Relaxed structures from a DFT study of Cu(CH3C(O)CHC(CH2)O) adsorbed on Al-terminated θ-CuAl2(001)

They can include metastable forms and reference structures, such as a clean host or a free molecule. Learned potentials proposed many of the starting structures, and made any amorphous part.

A slab (Al64C5Cu25H6O2), relaxed in rev-vdW-DF2 with the first 48 atoms held:
102
Lattice="12.0884 0 0 0 12.0884 0 0 0 25" pbc="T T F"
Al 3.979 0.957 6
Al 10.023 0.957 6
Al 0.957 2.065 6
Al 7.001 2.065 6
Al 5.088 3.979 6
Al 11.132 3.979 6
Al 2.065 5.088 6
Al 8.11 5.088 6
Al 3.979 7.001 6
Al 10.023 7.001 6
Al 0.957 8.11 6
Al 7.001 8.11 6
Al 5.088 10.023 6
Al 11.132 10.023 6
Al 2.065 11.132 6
Al 8.11 11.132 6
Cu 0 0 7.218
Cu 6.044 0 7.218
Cu 3.022 3.022 7.218
Cu 9.066 3.022 7.218
Cu 0 6.044 7.218
Cu 6.044 6.044 7.218
Cu 3.022 9.066 7.218
Cu 9.066 9.066 7.218
Al 2.065 0.957 8.435
Al 8.11 0.957 8.435
Al 5.088 2.065 8.435
Al 11.132 2.065 8.435
Al 0.957 3.979 8.435
Al 7.001 3.979 8.435
Al 3.979 5.088 8.435
Al 10.023 5.088 8.435
Al 2.065 7.001 8.435
Al 8.11 7.001 8.435
Al 5.088 8.11 8.435
Al 11.132 8.11 8.435
Al 0.957 10.023 8.435
Al 7.001 10.023 8.435
Al 3.979 11.132 8.435
Al 10.023 11.132 8.435
Cu 0 0 9.653
Cu 6.044 0 9.653
Cu 3.022 3.022 9.653
Cu 9.066 3.022 9.653
Cu 0 6.044 9.653
Cu 6.044 6.044 9.653
Cu 3.022 9.066 9.653
Cu 9.066 9.066 9.653
Al 3.962 0.943 10.834
Al 10.018 0.951 10.815
Al 6.981 2.089 10.797
Al 11.153 3.97 10.838
Al 2.074 5.108 10.79
Al 8.114 5.107 10.798
Al 10.002 6.996 10.789
Al 0.95 8.098 10.829
Al 5.11 9.977 10.757
Al 11.137 10.001 10.829
Al 2.074 11.126 10.838
Al 8.118 11.141 10.821
Al 0.98 2.054 10.861
Al 5.094 4.001 10.862
Al 3.993 6.991 10.852
Al 7.004 8.071 10.887
Cu 3.074 3.076 12.042
Cu 6.038 0.002 12.098
Cu 9.095 3.037 12.118
Cu 6.046 6.034 12.135
Cu 12.063 6.02 12.129
Cu 3.026 9.02 12.147
Cu 0.023 12.084 12.148
Cu 9.024 9.06 12.15
Al 9.862 5.247 13.039
Al 2.115 6.864 13.05
Al 6.817 9.938 12.998
Al 8.108 0.969 13.112
Al 11.213 2.128 13.085
Al 6.999 3.933 13.091
Al 11.093 8.095 13.127
Al 0.888 9.939 13.098
Al 3.992 11.092 13.096
Al 9.961 11.193 13.092
Al 5.129 2.027 13.172
Al 1.014 4.002 13.229
Al 2.08 0.883 13.283
Al 4.044 5.096 13.4
Al 7.988 7.1 13.437
Al 4.994 8.03 13.352
Cu 2.981 2.817 14.415
O 5.03 7.191 15.002
O 4.098 4.5 15.185
C 7.364 7.399 15.474
H 7.29 8.492 15.517
C 6.112 6.706 15.577
C 5.051 4.479 16.107
H 8.161 6.998 16.11
C 6.038 5.437 16.23
H 5.19 2.37 16.392
H 6.841 5.212 16.933
C 5.016 3.279 16.996
H 4.011 3.179 17.437
H 5.763 3.33 17.797

A slab (Al64C5Cu25H6O2), relaxed in rev-vdW-DF2 with the first 48 atoms held:
102
Lattice="12.0884 0 0 0 12.0884 0 0 0 25" pbc="T T F"
Al 3.979 0.957 6
Al 10.023 0.957 6
Al 0.957 2.065 6
Al 7.001 2.065 6
Al 5.088 3.979 6
Al 11.132 3.979 6
Al 2.065 5.088 6
Al 8.11 5.088 6
Al 3.979 7.001 6
Al 10.023 7.001 6
Al 0.957 8.11 6
Al 7.001 8.11 6
Al 5.088 10.023 6
Al 11.132 10.023 6
Al 2.065 11.132 6
Al 8.11 11.132 6
Cu 0 0 7.218
Cu 6.044 0 7.218
Cu 3.022 3.022 7.218
Cu 9.066 3.022 7.218
Cu 0 6.044 7.218
Cu 6.044 6.044 7.218
Cu 3.022 9.066 7.218
Cu 9.066 9.066 7.218
Al 2.065 0.957 8.435
Al 8.11 0.957 8.435
Al 5.088 2.065 8.435
Al 11.132 2.065 8.435
Al 0.957 3.979 8.435
Al 7.001 3.979 8.435
Al 3.979 5.088 8.435
Al 10.023 5.088 8.435
Al 2.065 7.001 8.435
Al 8.11 7.001 8.435
Al 5.088 8.11 8.435
Al 11.132 8.11 8.435
Al 0.957 10.023 8.435
Al 7.001 10.023 8.435
Al 3.979 11.132 8.435
Al 10.023 11.132 8.435
Cu 0 0 9.653
Cu 6.044 0 9.653
Cu 3.022 3.022 9.653
Cu 9.066 3.022 9.653
Cu 0 6.044 9.653
Cu 6.044 6.044 9.653
Cu 3.022 9.066 9.653
Cu 9.066 9.066 9.653
Al 0.925 2.107 10.736
Al 3.94 0.929 10.844
Al 9.999 0.947 10.811
Al 5.106 3.951 10.83
Al 2.097 5.129 10.804
Al 8.105 5.11 10.823
Al 10.017 7.005 10.835
Al 0.956 8.127 10.797
Al 6.982 8.115 10.77
Al 11.161 10.011 10.796
Al 8.115 11.135 10.837
Al 7.025 2.042 10.865
Al 11.126 3.998 10.854
Al 3.993 7.053 10.879
Al 5.075 9.993 10.862
Al 2.051 11.12 10.905
Cu 9.084 3.04 12.147
Cu 6.005 6.046 12.138
Cu 12.064 6.042 12.133
Cu 3.029 9.114 12.141
Cu 9.103 9.064 12.095
Cu 6.009 12.039 12.05
Cu 12.068 12.083 12.083
Cu 3.08 2.995 12.156
Al 1.874 1.125 13.123
Al 11.186 2.105 13.08
Al 0.973 3.967 13.103
Al 6.995 3.974 13.117
Al 3.877 5.157 13.075
Al 9.877 5.243 13.085
Al 2.014 7.046 13.117
Al 11.249 8.213 13.078
Al 6.952 9.819 13.068
Al 10.006 11.145 13.085
Al 5.201 2.059 13.208
Al 7.996 7.103 13.182
Al 8.203 0.999 13.279
Al 4.026 11.146 13.273
Al 0.962 10.095 13.375
Al 4.909 7.886 13.521
O 2.694 12.051 14.295
Cu 6.368 12.04 14.421
O 4.808 10.608 14.834
C 1.856 11.034 15.018
C 3.998 9.662 15.438
H 0.291 0.377 15.52
C 4.63 8.339 15.546
C 2.665 9.928 15.584
H 5.636 8.381 15.993
C 0.974 11.755 16.016
H 4.005 7.597 16.059
H 2.061 9.148 16.062
H 0.356 11.025 16.56
H 1.584 0.218 16.752

A slab (Al64C5Cu25H6O2), relaxed in rev-vdW-DF2 with the first 48 atoms held:
102
Lattice="12.0884 0 0 0 12.0884 0 0 0 25" pbc="T T F"
Al 3.979 0.957 6
Al 10.023 0.957 6
Al 0.957 2.065 6
Al 7.001 2.065 6
Al 5.088 3.979 6
Al 11.132 3.979 6
Al 2.065 5.088 6
Al 8.11 5.088 6
Al 3.979 7.001 6
Al 10.023 7.001 6
Al 0.957 8.11 6
Al 7.001 8.11 6
Al 5.088 10.023 6
Al 11.132 10.023 6
Al 2.065 11.132 6
Al 8.11 11.132 6
Cu 0 0 7.218
Cu 6.044 0 7.218
Cu 3.022 3.022 7.218
Cu 9.066 3.022 7.218
Cu 0 6.044 7.218
Cu 6.044 6.044 7.218
Cu 3.022 9.066 7.218
Cu 9.066 9.066 7.218
Al 2.065 0.957 8.435
Al 8.11 0.957 8.435
Al 5.088 2.065 8.435
Al 11.132 2.065 8.435
Al 0.957 3.979 8.435
Al 7.001 3.979 8.435
Al 3.979 5.088 8.435
Al 10.023 5.088 8.435
Al 2.065 7.001 8.435
Al 8.11 7.001 8.435
Al 5.088 8.11 8.435
Al 11.132 8.11 8.435
Al 0.957 10.023 8.435
Al 7.001 10.023 8.435
Al 3.979 11.132 8.435
Al 10.023 11.132 8.435
Cu 0 0 9.653
Cu 6.044 0 9.653
Cu 3.022 3.022 9.653
Cu 9.066 3.022 9.653
Cu 0 6.044 9.653
Cu 6.044 6.044 9.653
Cu 3.022 9.066 9.653
Cu 9.066 9.066 9.653
Al 3.973 0.932 10.811
Al 0.952 2.09 10.787
Al 7.011 2.085 10.801
Al 5.112 3.969 10.814
Al 11.146 3.982 10.785
Al 2.065 5.06 10.824
Al 3.962 6.98 10.817
Al 9.997 6.977 10.798
Al 0.939 8.114 10.805
Al 6.994 8.089 10.83
Al 5.105 9.984 10.783
Al 11.128 10.015 10.814
Al 2.066 11.132 10.819
Al 8.12 11.137 10.831
Al 10.026 0.964 10.86
Al 8.085 5.082 10.875
Cu 12.075 0.031 12.14
Cu 3.033 2.995 12.121
Cu 0.002 6.012 12.141
Cu 5.973 6.06 12.089
Cu 3.013 9.045 12.139
Cu 9.028 9.042 12.137
Cu 6.056 12.068 12.116
Cu 9.114 3.033 12.153
Al 5.225 2.126 13.032
Al 11.391 2.319 13.041
Al 2.149 6.888 12.961
Al 6.847 9.875 13.046
Al 2.118 0.894 13.083
Al 8.136 0.942 13.125
Al 9.97 5.179 13.073
Al 11.115 8.107 13.106
Al 0.875 9.978 13.08
Al 3.98 11.12 13.097
Al 9.972 11.155 13.112
Al 4.053 4.941 13.213
Al 7.143 4.003 13.34
Al 8.05 7.032 13.296
Al 4.939 8.053 13.415
Al 1.213 4.174 13.5
Cu 6.21 5.935 14.532
O 4.106 4.869 15.07
O 4.705 7.623 15.205
C 1.875 4.284 15.583
C 2.949 5.223 15.626
H 2.189 3.234 15.655
H 3.216 9.715 15.883
C 3.627 7.624 15.98
C 2.781 6.544 16.147
H 0.999 4.527 16.194
C 3.353 8.933 16.652
H 1.89 6.712 16.754
H 2.464 8.899 17.292
H 4.229 9.23 17.251

A slab (Al64C5Cu25H6O2), relaxed in rev-vdW-DF2 with the first 48 atoms held:
102
Lattice="12.0884 0 0 0 12.0884 0 0 0 25" pbc="T T F"
Al 3.979 0.957 6
Al 10.023 0.957 6
Al 0.957 2.065 6
Al 7.001 2.065 6
Al 5.088 3.979 6
Al 11.132 3.979 6
Al 2.065 5.088 6
Al 8.11 5.088 6
Al 3.979 7.001 6
Al 10.023 7.001 6
Al 0.957 8.11 6
Al 7.001 8.11 6
Al 5.088 10.023 6
Al 11.132 10.023 6
Al 2.065 11.132 6
Al 8.11 11.132 6
Cu 0 0 7.218
Cu 6.044 0 7.218
Cu 3.022 3.022 7.218
Cu 9.066 3.022 7.218
Cu 0 6.044 7.218
Cu 6.044 6.044 7.218
Cu 3.022 9.066 7.218
Cu 9.066 9.066 7.218
Al 2.065 0.957 8.435
Al 8.11 0.957 8.435
Al 5.088 2.065 8.435
Al 11.132 2.065 8.435
Al 0.957 3.979 8.435
Al 7.001 3.979 8.435
Al 3.979 5.088 8.435
Al 10.023 5.088 8.435
Al 2.065 7.001 8.435
Al 8.11 7.001 8.435
Al 5.088 8.11 8.435
Al 11.132 8.11 8.435
Al 0.957 10.023 8.435
Al 7.001 10.023 8.435
Al 3.979 11.132 8.435
Al 10.023 11.132 8.435
Cu 0 0 9.653
Cu 6.044 0 9.653
Cu 3.022 3.022 9.653
Cu 9.066 3.022 9.653
Cu 0 6.044 9.653
Cu 6.044 6.044 9.653
Cu 3.022 9.066 9.653
Cu 9.066 9.066 9.653
Al 3.954 0.944 10.755
Al 9.999 0.965 10.776
Al 11.179 3.949 10.786
Al 2.095 5.077 10.789
Al 8.134 5.102 10.767
Al 3.983 6.962 10.787
Al 10.033 7.015 10.819
Al 0.938 8.128 10.833
Al 6.986 8.12 10.806
Al 5.088 10.003 10.819
Al 2.043 11.145 10.76
Al 8.086 11.158 10.782
Al 0.988 2.046 10.857
Al 7.006 2.069 10.852
Al 5.109 3.946 10.892
Al 11.12 10.049 10.889
Cu 9.081 3.019 12.087
Cu 6.072 5.996 12.124
Cu 0.032 6.062 12.119
Cu 3.006 9.011 12.108
Cu 5.998 12.082 12.139
Cu 12.01 0.021 12.181
Cu 3.066 2.991 12.154
Cu 9.075 9.147 12.163
Al 2.252 6.8 13.025
Al 3.731 11.175 12.957
Al 11.186 2.185 13.084
Al 1.016 4.025 13.137
Al 10.081 5.107 13.094
Al 8.188 7.017 13.082
Al 5.078 8.06 13.123
Al 11.186 8.165 13.121
Al 6.911 9.944 13.095
Al 0.948 10.028 13.122
Al 9.587 11.558 13.076
Al 7.412 4.3 13.334
Al 1.828 1.066 13.422
Al 4.666 1.603 13.406
Al 4.169 4.969 13.378
Al 7.637 1.441 13.527
Cu 6.13 3.024 14.857
O 4.599 4.629 15.167
O 4.331 1.812 15.251
C 2.078 1.168 15.593
H 2.375 0.12 15.713
C 3.121 2.125 15.726
H 1.134 1.424 16.083
C 3.649 4.545 16.108
H 3.148 6.614 16.184
C 2.891 3.414 16.302
C 3.432 5.803 16.88
H 2.045 3.493 16.985
H 4.378 6.112 17.352
H 2.658 5.693 17.649

A slab (Al64C5Cu25H6O2), relaxed in rev-vdW-DF2 with the first 48 atoms held:
102
Lattice="12.0884 0 0 0 12.0884 0 0 0 25" pbc="T T F"
Al 3.979 0.957 6
Al 10.023 0.957 6
Al 0.957 2.065 6
Al 7.001 2.065 6
Al 5.088 3.979 6
Al 11.132 3.979 6
Al 2.065 5.088 6
Al 8.11 5.088 6
Al 3.979 7.001 6
Al 10.023 7.001 6
Al 0.957 8.11 6
Al 7.001 8.11 6
Al 5.088 10.023 6
Al 11.132 10.023 6
Al 2.065 11.132 6
Al 8.11 11.132 6
Cu 0 0 7.218
Cu 6.044 0 7.218
Cu 3.022 3.022 7.218
Cu 9.066 3.022 7.218
Cu 0 6.044 7.218
Cu 6.044 6.044 7.218
Cu 3.022 9.066 7.218
Cu 9.066 9.066 7.218
Al 2.065 0.957 8.435
Al 8.11 0.957 8.435
Al 5.088 2.065 8.435
Al 11.132 2.065 8.435
Al 0.957 3.979 8.435
Al 7.001 3.979 8.435
Al 3.979 5.088 8.435
Al 10.023 5.088 8.435
Al 2.065 7.001 8.435
Al 8.11 7.001 8.435
Al 5.088 8.11 8.435
Al 11.132 8.11 8.435
Al 0.957 10.023 8.435
Al 7.001 10.023 8.435
Al 3.979 11.132 8.435
Al 10.023 11.132 8.435
Cu 0 0 9.653
Cu 6.044 0 9.653
Cu 3.022 3.022 9.653
Cu 9.066 3.022 9.653
Cu 0 6.044 9.653
Cu 6.044 6.044 9.653
Cu 3.022 9.066 9.653
Cu 9.066 9.066 9.653
Al 3.967 0.932 10.809
Al 10.014 0.929 10.811
Al 0.952 2.065 10.837
Al 7.012 2.057 10.824
Al 5.115 3.951 10.775
Al 11.161 3.96 10.809
Al 2.083 5.095 10.808
Al 8.135 5.106 10.799
Al 3.985 6.996 10.774
Al 10.021 7.002 10.823
Al 0.953 8.13 10.811
Al 11.146 10.008 10.793
Al 2.093 11.125 10.809
Al 8.093 11.118 10.81
Al 6.958 8.145 10.857
Al 5.085 10.002 10.903
Cu 0.031 0.009 12.1
Cu 2.982 2.997 12.11
Cu 9.096 3.038 12.088
Cu 6.059 6.034 12.109
Cu 12.087 6.056 12.112
Cu 6.013 12.03 12.126
Cu 3.061 9.037 12.158
Cu 9.022 9.067 12.157
Al 8.203 6.894 13.046
Al 2.178 0.829 13.068
Al 11.173 2.089 13.113
Al 5.069 2.187 13.069
Al 0.907 3.96 13.111
Al 7.039 3.953 13.116
Al 3.963 5.006 13.083
Al 10.053 5.072 13.132
Al 2.062 6.908 13.069
Al 11.189 8.169 13.091
Al 0.969 10.038 13.125
Al 10.144 11.093 13.124
Al 8.35 1.01 13.151
Al 3.985 11.042 13.349
Al 4.707 7.638 13.359
Al 7.439 10.457 13.468
Cu 6.362 0.604 14.416
O 6.734 9.868 15.038
C 5.27 8.045 15.329
C 5.523 9.457 15.325
H 6.167 7.434 15.486
C 4.415 10.369 15.513
H 3.49 9.835 15.759
H 4.412 7.72 15.928
O 5.493 0.342 16.132
C 4.518 11.634 16.215
H 2.407 11.849 16.558
C 3.357 12.024 17.089
H 3.436 0.99 17.375
H 3.342 11.399 17.997
